Relaxed structures from a DFT study of these cases:
- an O vacancy with added N near the interface of amorphous Al2O3 on amorphous InGa3Zn2O8
- an O vacancy near the interface of amorphous Al2O3 on amorphous InGa3Zn2O8

They can include metastable forms and reference structures, such as a clean host or a free molecule. Learned potentials proposed many of the starting structures, and made any amorphous part.

A periodic cell (Al52Ga30In10NO157Zn20, charge +4, net moment 1 μB), relaxed in r2SCAN:
270
Lattice="11 0 0 0 11 0 0 0 25.3497" pbc="T T T"
Ga 8.334 3.806 0.208
O 7.825 9.366 0.228
O 0.241 9.899 0.275
In 2.479 3.889 0.447
Zn 7.462 0.291 0.712
Zn 3.584 0.743 0.709
O 5.805 7.137 0.925
Ga 9.542 9.093 0.918
Ga 5.542 5.174 0.954
Ga 3.246 7.268 1.026
O 5.74 3.147 1.219
O 8.874 5.383 1.179
O 3.679 5.464 1.154
In 10.884 6.147 1.216
O 1.409 7.722 1.222
O 8.993 2.764 1.605
O 0.363 0.984 1.73
Zn 10.933 2.869 1.689
O 2.946 2.322 1.761
Zn 1.431 9.719 1.851
O 3.176 10.39 2.009
O 8.935 10.535 2.145
O 6.22 0.331 2.233
O 9.801 7.764 2.315
O 0.737 4.477 2.355
Ga 6.015 2.087 2.65
Zn 8.233 6.444 2.716
O 3.884 7.894 2.688
O 5.995 5.415 2.809
Ga 5.589 7.25 3.045
Ga 10.264 0.391 3.076
Zn 8.643 3.784 3.155
O 7.222 7.991 3.27
Ga 2.772 1.989 3.522
O 0.316 9.81 3.527
In 7.253 10.006 3.495
Ga 3.821 9.973 3.626
O 4.622 2.496 3.939
O 7.303 2.507 3.903
Zn 4.746 4.559 3.918
O 0.989 6.737 3.909
Ga 10.694 8.021 3.901
Ga 1.23 4.835 4.099
O 8.764 5.302 4.249
O 10.085 1.78 4.29
Zn 2.878 7.111 4.274
O 2.823 0.441 4.532
O 5.403 9.902 4.569
O 1.724 2.953 4.655
O 3.089 5.17 4.696
O 5.055 7.187 5.011
O 2.942 8.903 5.033
O 8.575 10.701 4.981
Ga 8.368 1.585 5.117
Zn 1.359 10.095 5.069
Ga 5.462 2.479 5.616
O 5.919 4.243 5.67
O 10.275 8.179 5.67
Zn 10.876 2.819 5.837
O 0.519 4.743 5.863
Ga 4.624 8.776 5.945
In 7.911 5.026 6.123
O 6.72 1.271 6.152
O 8.847 2.944 6.404
Zn 4.906 5.878 6.356
Zn 2.791 0.701 6.559
In 2.442 3.97 6.574
Zn 10.877 6.425 6.608
In 9.127 9.587 6.681
O 4.029 2.261 6.897
O 1.257 10.498 6.9
O 4.468 10.498 7.063
Ga 6.305 10.843 7.219
O 7.116 9.215 7.255
O 9.216 5.949 7.425
O 1.145 2.477 7.452
O 1.464 7.127 7.524
O 6.424 5.963 7.614
O 3.758 5.086 7.734
O 4.397 8.056 7.723
Ga 1.144 8.884 7.786
O 9.075 0.315 8.013
In 8.112 2.21 8.263
O 10.328 8.987 8.401
O 6.283 1.058 8.692
Ga 4.587 1.818 8.666
Zn 3.052 6.754 8.65
In 6.322 7.759 8.76
Ga 4.057 9.718 8.778
Ga 5.547 4.808 8.9
Ga 0.462 2.628 9.139
O 7.223 3.928 9.149
Zn 8.901 5.116 9.108
O 2.313 9.217 9.187
O 9.726 3.202 9.397
O 3.587 0.522 9.468
O 4.569 3.322 9.687
Ga 9.698 7.822 9.683
Ga 9.743 10.883 9.704
O 5.584 9.492 9.838
O 4.935 6.287 9.888
O 7.976 7.231 9.892
O 0.278 0.949 10.06
O 1.56 3.856 10.064
Zn 1.794 10.844 10.061
O 10.323 6.191 10.185
Zn 6.597 0.034 10.489
O 8.377 0.836 10.602
O 2.417 6.988 10.757
Ga 3.185 3.411 10.865
O 9.914 9.347 10.865
In 0.961 5.541 11.172
In 8.853 2.719 11.344
Zn 7.748 6.332 11.646
Zn 3.933 0.263 11.668
Ga 4.33 6.477 11.656
O 5.583 1.076 11.795
O 2.728 1.872 11.758
O 2.426 10.158 11.832
Ga 2.218 8.382 12.033
O 8.258 4.536 12.128
O 3.461 4.787 12.06
O 10.693 2.831 12.279
O 6.015 6.944 12.305
Ga 1.111 1.671 12.545
Ga 9.84 8.761 12.599
O 0.559 8.066 12.949
O 3.559 7.592 13.018
O 8.424 7.729 12.976
O 0.367 5.412 13.186
Ga 6.129 1.833 13.32
O 7.989 2.098 13.467
Ga 6.636 8.242 13.48
O 0.644 0.04 13.62
O 5.954 3.661 13.561
Zn 4.104 4.178 13.749
O 6.564 10.039 13.722
Al 7.751 4.085 13.762
N 10.28 0.152 13.949
Al 0.021 3.83 13.85
O 9.707 9.996 14.045
O 1.321 2.658 14.056
Al 0.534 6.82 14.255
O 9.42 3.687 14.664
O 7.488 5.575 14.741
Al 3.652 7.485 14.838
Ga 9.17 1.593 14.923
O 5.517 1.381 15.046
O 4.184 5.7 15.029
O 3.143 9.334 15.012
O 2.008 6.686 15.123
O 5.765 7.613 15.07
Al 1.763 10.447 15.128
Al 6.46 10.853 15.251
O 10.262 7.185 15.409
O 3.269 3.419 15.495
Al 5.868 5.784 15.596
Al 1.498 2.49 15.836
O 0.74 4.281 15.789
Al 2.502 5.094 15.84
Al 8.617 6.505 15.804
O 8.054 0.406 15.899
O 2.26 0.898 15.928
O 10.599 1.954 16.148
Al 4.791 2.688 16.143
O 8.258 8.299 16.091
O 0.508 9.663 16.094
Al 9.97 8.781 16.312
O 5.855 4.109 16.444
O 5.675 9.826 16.427
Al 9.962 3.668 16.514
Al 3.992 9.421 16.608
Al 6.557 8.263 16.709
O 9.009 5.16 16.914
O 3.945 7.683 16.868
O 8.166 2.811 16.971
O 6.79 6.403 17.092
Al 7.368 4.35 17.367
Al 7.989 1.168 17.55
O 4.361 1.909 17.624
O 2.577 5.307 17.575
O 2.903 10.205 17.632
O 1.641 2.578 17.745
Al 1.189 9.633 17.828
Al 2.735 1.025 17.936
Al 2.888 6.979 18.127
O 1.412 7.949 18.214
O 10.198 9.074 18.165
O 6.553 0.571 18.332
O 10.409 3.499 18.287
Al 1.286 4.328 18.444
O 6.857 8.542 18.433
O 9.401 0.785 18.52
Al 10.968 1.791 18.507
O 0.947 0.221 18.576
O 0.188 5.717 18.654
Al 7.295 6.841 18.921
Al 9.516 5.055 19.04
Al 10.814 7.406 19.038
O 7.57 4.771 19.069
O 9.044 6.861 19.073
Al 5.173 1.551 19.217
Al 6.403 10.045 19.417
Al 9.483 10.241 19.412
O 3.446 0.935 19.662
O 3.506 6.788 19.745
O 4.76 9.335 19.673
O 5.998 2.907 20.128
O 2.006 4.22 20.099
O 6.002 6.43 20.059
O 0.556 1.904 20.229
O 7.986 10.037 20.254
Al 1.048 0.161 20.503
Al 6.181 4.696 20.545
O 5.746 0.454 20.628
O 2.16 9.736 20.595
O 9.823 4.699 20.74
O 0.227 7.492 20.735
Al 4.951 7.819 20.651
Al 3.843 10.478 20.697
Al 3.013 5.51 20.849
O 10.503 10.327 20.794
Al 1.394 3.003 21.269
O 4.443 4.637 21.446
Al 6.597 1.803 21.5
Al 0.111 5.797 21.611
Al 1.781 8.145 21.57
O 6.291 8.541 21.644
O 1.863 6.25 21.947
O 3.646 8.135 21.915
Al 7.647 9.536 21.933
O 8.279 2.321 21.974
O 7.222 4.88 22.043
Al 8.886 4.168 22.17
O 1.075 0.411 22.294
O 2.772 2.418 22.262
O 0.526 3.99 22.404
O 3.978 10.888 22.51
Al 10.678 10.178 22.616
Al 4.18 3.396 22.698
O 9.156 9.042 22.731
O 9.862 5.999 22.847
O 7.143 0.071 22.874
O 5.665 2.451 22.863
Al 2.557 0.804 23.073
O 0.875 8.835 23.054
Al 8.492 1.341 23.471
Al 6.614 5.745 23.478
Al 4.24 7.889 23.533
O 5.043 6.376 23.633
Al 9.288 7.458 23.559
Al 5.428 10.757 23.57
O 10.004 0.475 23.881
O 9.308 3.702 23.933
O 7.625 7.09 24.046
Al 0.07 3.977 24.068
O 5.412 9.102 24.215
O 4.062 3.459 24.461
O 2.153 0.533 24.734
O 2.901 8.022 24.688
Al 5.73 2.579 24.777
O 6.669 4.517 24.825
Al 1.06 8.388 24.789
O 5.16 0.837 24.939
O 7.553 1.901 24.883
O 0.944 5.178 25.015
O 10.288 7.7 25.008
O 0.575 2.609 25.079
Al 6.639 8.153 25.099
Al 0.428 0.761 25.216

A periodic cell (Al52Ga30In10NO157Zn20, charge +3), relaxed in r2SCAN:
270
Lattice="11 0 0 0 11 0 0 0 25.3497" pbc="T T T"
Ga 8.334 3.81 0.209
O 7.819 9.364 0.225
O 0.231 9.897 0.266
In 2.476 3.889 0.447
Zn 7.458 0.292 0.709
Zn 3.584 0.74 0.705
O 5.812 7.136 0.934
Ga 9.534 9.089 0.915
Ga 5.538 5.178 0.955
Ga 3.231 7.268 1.026
O 5.73 3.146 1.22
O 8.869 5.385 1.183
O 3.673 5.466 1.151
In 10.876 6.147 1.218
O 1.397 7.724 1.219
O 8.994 2.764 1.602
O 0.35 0.976 1.728
Zn 10.933 2.863 1.685
O 2.933 2.317 1.758
Zn 1.413 9.729 1.847
O 3.166 10.385 1.999
O 8.926 10.534 2.139
O 6.215 0.329 2.229
O 0.734 4.472 2.35
O 9.789 7.762 2.314
Ga 6.011 2.084 2.65
Zn 8.223 6.429 2.73
O 3.875 7.891 2.684
O 5.982 5.414 2.813
Ga 10.246 0.393 3.083
Ga 5.582 7.25 3.05
Zn 8.654 3.759 3.17
O 7.219 7.984 3.282
Ga 2.761 1.983 3.52
O 0.302 9.809 3.525
In 7.244 10.002 3.497
Ga 3.805 9.96 3.617
O 4.611 2.489 3.931
O 7.3 2.497 3.901
Zn 4.738 4.55 3.922
O 0.978 6.732 3.893
Ga 10.683 8.018 3.902
Ga 1.22 4.829 4.097
O 10.062 1.793 4.287
O 8.745 5.281 4.259
Zn 2.867 7.105 4.273
O 2.811 0.432 4.524
O 1.711 2.948 4.65
O 5.388 9.881 4.551
O 3.077 5.165 4.69
O 5.033 7.182 5.007
O 2.928 8.897 5.029
O 8.588 10.69 4.967
Ga 8.348 1.57 5.133
Zn 1.344 10.084 5.07
Ga 5.44 2.459 5.615
O 5.895 4.223 5.67
O 10.263 8.172 5.669
Zn 10.845 2.825 5.852
O 0.505 4.744 5.855
Ga 4.612 8.773 5.949
O 6.679 1.22 6.101
In 7.887 4.998 6.14
O 8.82 2.912 6.429
Zn 4.883 5.872 6.351
Zn 2.788 0.677 6.557
In 2.421 3.962 6.576
Zn 10.864 6.42 6.626
In 9.11 9.57 6.683
O 4.002 2.254 6.888
O 1.24 10.496 6.895
O 4.457 10.484 7.055
O 7.093 9.197 7.233
Ga 6.297 10.834 7.23
O 9.209 5.914 7.414
O 1.112 2.493 7.453
O 1.452 7.141 7.517
O 6.403 5.969 7.589
O 3.736 5.086 7.73
O 4.378 8.053 7.729
Ga 1.123 8.894 7.809
O 9.034 0.289 8
In 8.123 2.2 8.33
O 10.307 8.989 8.425
O 6.265 1.07 8.671
Ga 4.57 1.829 8.659
Zn 3.035 6.755 8.654
In 6.312 7.748 8.76
Ga 4.042 9.718 8.783
Ga 5.532 4.804 8.891
O 7.203 3.939 9.099
Zn 8.881 5.134 9.126
Ga 0.448 2.631 9.152
O 2.293 9.237 9.196
O 9.723 3.226 9.442
O 3.596 0.52 9.457
O 4.544 3.322 9.686
Ga 9.679 7.835 9.735
Ga 9.728 10.866 9.695
O 5.596 9.503 9.814
O 4.957 6.28 9.886
O 7.972 7.173 9.868
O 0.255 0.929 9.995
O 1.558 3.849 10.071
Zn 1.81 10.887 10.098
O 10.348 6.202 10.152
Zn 6.581 0.056 10.483
O 8.353 0.89 10.529
O 2.457 6.971 10.728
Ga 3.17 3.384 10.892
O 9.833 9.357 10.891
In 0.973 5.552 11.151
In 8.908 2.689 11.415
Zn 7.723 6.306 11.648
Zn 3.968 0.267 11.716
O 2.691 1.818 11.723
Ga 4.331 6.459 11.657
O 5.618 1.081 11.841
O 2.488 10.138 11.803
Ga 2.23 8.377 12.008
O 8.25 4.516 12.124
O 3.503 4.758 12.068
O 6.004 6.946 12.305
O 10.712 2.754 12.372
Ga 1.138 1.602 12.66
Ga 9.819 8.802 12.657
O 8.407 7.71 12.93
O 0.561 8.042 12.86
O 3.551 7.582 13.012
O 0.455 5.393 13.156
Ga 6.204 1.836 13.365
O 8.072 2.101 13.539
Ga 6.653 8.226 13.494
O 6.008 3.654 13.592
O 0.73 0.038 13.705
O 6.613 10.032 13.745
N 10.202 10.971 13.716
Al 7.814 4.115 13.804
Zn 4.149 4.17 13.768
Al 0.07 3.842 13.89
O 1.444 2.724 14.048
Al 0.578 6.824 14.195
O 9.809 9.729 14.282
O 9.459 3.929 14.649
Ga 9.29 1.304 14.821
O 7.463 5.612 14.762
Al 3.663 7.509 14.836
O 4.187 5.712 15.024
O 3.174 9.365 15.014
O 5.555 1.373 15.076
O 2.02 6.712 15.119
O 5.751 7.628 15.075
Al 1.78 10.481 15.147
O 10.291 7.199 15.319
Al 6.474 10.832 15.28
O 3.312 3.433 15.528
Al 5.858 5.803 15.624
Al 8.698 6.488 15.745
Al 1.54 2.521 15.832
O 0.791 4.289 15.797
Al 2.522 5.115 15.836
O 8.084 0.345 15.93
O 2.295 0.926 15.968
O 10.58 1.987 15.997
O 8.265 8.238 16.084
Al 9.966 8.888 16.078
O 0.577 9.672 16.134
Al 4.815 2.687 16.161
Al 9.88 3.645 16.461
O 5.851 4.117 16.454
O 5.684 9.818 16.453
Al 3.993 9.427 16.621
Al 6.573 8.246 16.716
O 8.991 5.19 16.943
O 3.937 7.691 16.87
O 8.151 2.841 16.97
O 6.701 6.401 17.155
Al 7.348 4.385 17.38
Al 8.008 1.194 17.535
O 4.366 1.917 17.641
O 2.583 5.324 17.576
O 2.912 10.206 17.661
O 1.624 2.581 17.753
Al 1.174 9.632 17.843
Al 2.736 1.026 17.933
Al 2.889 6.993 18.13
O 10.204 9.096 18.143
O 10.398 3.496 18.243
O 1.423 7.957 18.249
O 6.571 0.601 18.331
Al 1.266 4.349 18.403
O 6.874 8.564 18.438
O 9.418 0.811 18.514
O 0.956 0.235 18.596
Al 10.98 1.813 18.552
O 0.171 5.734 18.633
Al 7.287 6.859 18.926
Al 9.506 5.069 19.013
Al 10.791 7.434 19.005
O 7.557 4.774 19.089
O 9.03 6.869 19.101
Al 5.177 1.566 19.222
Al 6.416 10.068 19.398
Al 9.492 10.241 19.385
O 3.448 0.95 19.675
O 3.524 6.8 19.745
O 4.779 9.351 19.687
O 5.99 2.924 20.139
O 1.991 4.237 20.079
O 6.016 6.454 20.093
O 0.548 1.915 20.26
O 7.993 10.052 20.25
Al 1.049 0.165 20.507
Al 6.192 4.712 20.541
O 5.758 0.471 20.63
O 2.166 9.744 20.605
O 9.828 4.692 20.716
O 0.218 7.504 20.716
Al 4.957 7.835 20.664
Al 3.845 10.49 20.694
Al 3.01 5.519 20.832
O 10.499 10.339 20.789
Al 1.398 3.031 21.264
O 4.436 4.649 21.448
Al 6.599 1.825 21.498
Al 0.1 5.815 21.574
Al 1.775 8.148 21.554
O 6.282 8.559 21.684
O 1.854 6.256 21.928
O 3.642 8.136 21.921
Al 7.649 9.55 21.924
O 8.28 2.332 21.979
O 7.223 4.882 22.049
Al 8.897 4.189 22.164
O 1.075 0.404 22.302
O 2.766 2.429 22.264
O 0.52 4.002 22.402
O 3.981 10.898 22.51
Al 10.675 10.178 22.606
Al 4.178 3.405 22.695
O 9.152 9.049 22.729
O 9.847 6.007 22.816
O 7.147 0.075 22.884
O 5.665 2.462 22.866
O 0.866 8.828 23.048
Al 2.556 0.81 23.071
Al 8.486 1.342 23.468
Al 6.612 5.746 23.48
Al 9.283 7.461 23.547
Al 4.236 7.893 23.536
Al 5.43 10.755 23.568
O 5.045 6.383 23.651
O 9.999 0.479 23.88
O 9.309 3.723 23.936
O 7.626 7.088 24.049
Al 0.071 3.98 24.066
O 5.397 9.107 24.234
O 4.058 3.463 24.46
O 2.15 0.537 24.733
O 2.892 8.019 24.687
Al 5.728 2.583 24.776
O 6.665 4.519 24.83
Al 1.051 8.385 24.781
O 5.16 0.84 24.936
O 7.553 1.907 24.884
O 0.941 5.18 25.016
O 10.281 7.694 25.001
O 0.572 2.61 25.076
Al 6.633 8.151 25.097
Al 0.42 0.76 25.209

A periodic cell (Al52Ga30In10NO157Zn20, charge -1), relaxed in r2SCAN:
270
Lattice="11 0 0 0 11 0 0 0 25.3497" pbc="T T T"
Ga 8.361 3.905 0.237
O 7.862 9.371 0.216
O 0.272 9.897 0.277
In 2.503 3.892 0.438
Zn 7.564 0.326 0.723
Zn 3.595 0.661 0.676
O 5.609 7.186 0.741
Ga 9.576 9.081 0.924
Ga 5.532 5.23 0.969
Ga 3.417 7.334 1.009
O 3.673 5.463 1.149
O 5.774 3.183 1.21
O 8.938 5.46 1.169
O 1.498 7.721 1.189
In 10.974 6.181 1.251
O 8.969 2.817 1.614
O 2.978 2.272 1.669
Zn 10.913 2.848 1.704
O 3.279 10.081 1.713
O 0.339 0.967 1.766
Zn 1.423 9.708 1.903
O 8.967 10.545 2.13
O 6.259 0.341 2.178
O 0.785 4.445 2.309
O 9.849 7.787 2.314
Ga 6.024 2.086 2.623
O 5.985 5.501 2.808
Zn 8.288 6.386 2.793
O 3.904 7.801 2.783
O 7.242 7.984 3.11
Ga 10.262 0.363 3.176
Zn 8.691 3.653 3.295
Ga 5.599 7.282 3.338
Ga 3.825 9.834 3.443
Ga 2.811 2.003 3.454
In 7.267 10.002 3.476
O 0.363 9.818 3.594
O 0.939 6.702 3.832
O 7.27 2.438 3.934
O 4.633 2.529 3.865
Zn 4.764 4.566 3.925
Ga 10.697 8.055 3.948
O 2.843 0.327 4.107
Ga 1.25 4.796 4.069
O 9.989 1.865 4.275
O 8.691 5.218 4.325
Zn 2.772 7.122 4.354
O 5.396 9.734 4.38
O 1.739 2.938 4.566
O 3.087 5.197 4.679
O 8.669 10.672 4.904
O 2.928 8.909 5.035
Zn 1.588 10.353 5.133
Ga 8.286 1.504 5.214
O 5.115 7.207 5.162
Ga 5.461 2.43 5.576
O 5.885 4.24 5.631
O 9.973 7.955 5.592
O 0.494 4.694 5.805
Zn 10.67 2.909 5.881
Ga 4.598 8.844 5.987
O 6.614 1.096 6.068
In 7.79 4.966 6.251
Zn 4.782 5.849 6.42
O 8.727 2.831 6.507
In 2.413 3.865 6.534
Zn 10.716 6.324 6.606
O 4.014 2.437 6.732
In 9.102 9.545 6.682
O 0.501 10.278 6.658
O 4.498 10.443 6.981
O 7.049 9.156 7.16
O 0.939 2.466 7.432
O 1.382 7.037 7.363
Ga 6.275 10.802 7.397
O 9.208 5.647 7.518
O 6.297 6.018 7.64
Ga 0.849 8.708 7.72
Zn 1.428 0.558 7.791
O 3.623 5.088 7.756
O 4.195 8.047 7.805
O 8.844 0.224 8.068
O 10.099 8.664 8.346
Ga 4.405 1.935 8.455
In 8.03 2.216 8.509
O 6.098 1.197 8.661
Zn 2.854 6.702 8.713
Ga 3.824 9.798 8.68
In 6.178 7.83 8.774
O 1.978 9.563 8.842
O 3.124 0.74 8.889
Ga 5.425 4.833 8.95
O 7.098 4.001 9.048
Ga 0.355 2.766 9.207
Zn 8.742 5.126 9.316
O 0.254 0.892 9.634
O 9.637 3.219 9.557
O 5.498 9.743 9.572
O 4.467 3.303 9.673
O 1.601 3.969 9.834
Ga 9.577 10.985 9.786
Ga 9.512 7.924 9.914
O 4.87 6.311 9.972
O 7.784 7.334 9.957
Zn 1.891 0.076 10.374
O 10.016 6.236 10.428
Zn 6.285 0.264 10.541
O 8.16 1.032 10.509
O 2.023 6.955 10.567
Ga 3.054 3.342 10.855
O 9.881 9.505 10.858
In 0.712 5.399 11.205
O 3.024 9.807 11.238
O 2.422 1.738 11.53
In 9.195 2.503 11.743
Ga 4.555 6.366 11.788
Zn 8.012 6.394 11.791
Ga 2.207 8.303 11.849
O 5.321 1.07 12.02
O 3.553 4.699 12.032
O 10.988 3.536 12.085
O 8.252 4.486 12.12
O 6.189 6.927 12.429
Zn 3.711 0.165 12.48
N 10.242 0.727 12.757
Ga 1.014 1.401 12.81
Ga 9.967 9.552 12.815
O 3.556 7.501 12.91
O 8.609 8.085 12.886
O 0.678 8.426 12.978
O 0.675 5.668 13.301
Ga 6.186 1.907 13.378
O 2.082 0.01 13.51
Ga 6.858 8.313 13.52
O 8.013 2.172 13.612
O 5.987 3.724 13.645
Al 0.178 4.061 13.844
Zn 4.11 4.146 13.756
Al 7.854 4.105 13.795
O 6.56 10.094 13.761
O 1.321 2.705 14.039
Al 0.731 7.133 14.233
Ga 9.517 0.884 14.623
O 9.562 4.016 14.612
O 9.74 9.983 14.636
Al 3.804 7.526 14.742
O 7.556 5.62 14.783
O 4.248 5.737 14.991
O 5.509 1.393 15.089
O 5.84 7.639 15.075
O 3.481 9.3 15.102
Al 2.108 10.455 15.149
O 2.15 6.859 15.217
Al 6.489 10.887 15.299
O 10.418 7.246 15.374
O 3.325 3.456 15.486
Al 5.927 5.814 15.592
Al 8.85 6.477 15.723
Al 1.53 2.514 15.809
O 0.886 4.31 15.841
Al 2.562 5.179 15.829
O 8.058 0.451 15.898
O 2.363 0.954 16.049
O 10.597 1.904 15.979
Al 10.052 8.939 16.033
Al 4.834 2.727 16.143
O 8.345 8.168 16.136
O 0.818 9.603 16.057
Al 9.86 3.568 16.389
O 5.877 4.144 16.452
O 5.828 9.823 16.521
Al 6.665 8.216 16.728
Al 4.17 9.349 16.745
O 8.17 2.901 17.002
O 9.065 5.192 16.954
O 4.177 7.652 17.07
O 6.742 6.368 17.187
Al 7.377 4.454 17.366
Al 8.057 1.231 17.477
O 2.668 5.324 17.585
O 4.425 1.982 17.655
O 3.035 10.215 17.662
O 1.671 2.589 17.76
Al 1.295 9.629 17.775
Al 2.807 1.049 17.899
O 10.299 9.116 18.09
O 10.447 3.495 18.197
Al 2.986 6.979 18.16
O 6.637 0.634 18.345
Al 1.299 4.35 18.33
O 1.529 7.969 18.269
O 9.465 0.815 18.475
Al 0.036 1.807 18.472
O 6.953 8.553 18.465
O 1.022 0.22 18.561
O 0.234 5.752 18.593
Al 9.572 5.077 18.943
Al 7.354 6.849 18.93
Al 10.867 7.453 18.959
O 7.608 4.803 19.095
O 9.103 6.886 19.096
Al 5.246 1.583 19.207
Al 9.555 10.248 19.331
Al 6.484 10.078 19.372
O 3.512 0.967 19.662
O 4.84 9.365 19.676
O 3.567 6.797 19.797
O 6.067 2.932 20.136
O 1.982 4.254 20.069
O 6.07 6.463 20.104
O 0.573 1.907 20.213
O 8.062 10.083 20.231
Al 1.087 0.167 20.457
Al 6.254 4.721 20.526
O 5.813 0.483 20.633
O 2.218 9.766 20.593
O 9.884 4.714 20.672
O 0.289 7.518 20.684
Al 5.009 7.842 20.656
Al 3.896 10.507 20.673
Al 3.035 5.497 20.833
O 10.548 10.323 20.756
Al 1.388 3.034 21.233
O 4.466 4.61 21.4
Al 6.662 1.838 21.488
Al 0.133 5.845 21.53
Al 1.832 8.165 21.535
O 6.345 8.583 21.655
O 1.887 6.248 21.937
O 3.683 8.197 21.899
Al 7.703 9.576 21.896
O 8.344 2.349 21.982
O 7.284 4.886 22.041
Al 8.975 4.224 22.149
O 2.772 2.456 22.249
O 1.095 0.424 22.259
O 0.485 3.963 22.398
O 4.009 10.94 22.488
Al 10.724 10.187 22.58
Al 4.214 3.399 22.669
O 9.197 9.061 22.715
O 9.866 6.043 22.762
O 7.197 0.098 22.865
O 5.711 2.47 22.852
Al 2.567 0.83 23.042
O 0.918 8.846 23.037
Al 8.525 1.357 23.469
Al 6.656 5.765 23.455
O 5.082 6.387 23.452
Al 9.322 7.478 23.549
Al 4.29 7.907 23.499
Al 5.466 10.801 23.535
O 10.032 0.48 23.873
O 9.32 3.782 23.953
Al 0.087 3.963 24.078
O 7.657 7.11 24.055
O 5.447 9.145 24.169
O 4.094 3.486 24.43
O 2.953 8.011 24.643
O 2.148 0.552 24.696
Al 5.755 2.601 24.776
O 6.689 4.578 24.838
Al 1.126 8.392 24.783
O 5.168 0.869 24.904
O 7.583 1.916 24.874
O 0.965 5.168 24.999
O 10.341 7.701 24.984
O 0.552 2.593 25.095
Al 6.647 8.192 25.079
Al 0.439 0.749 25.238
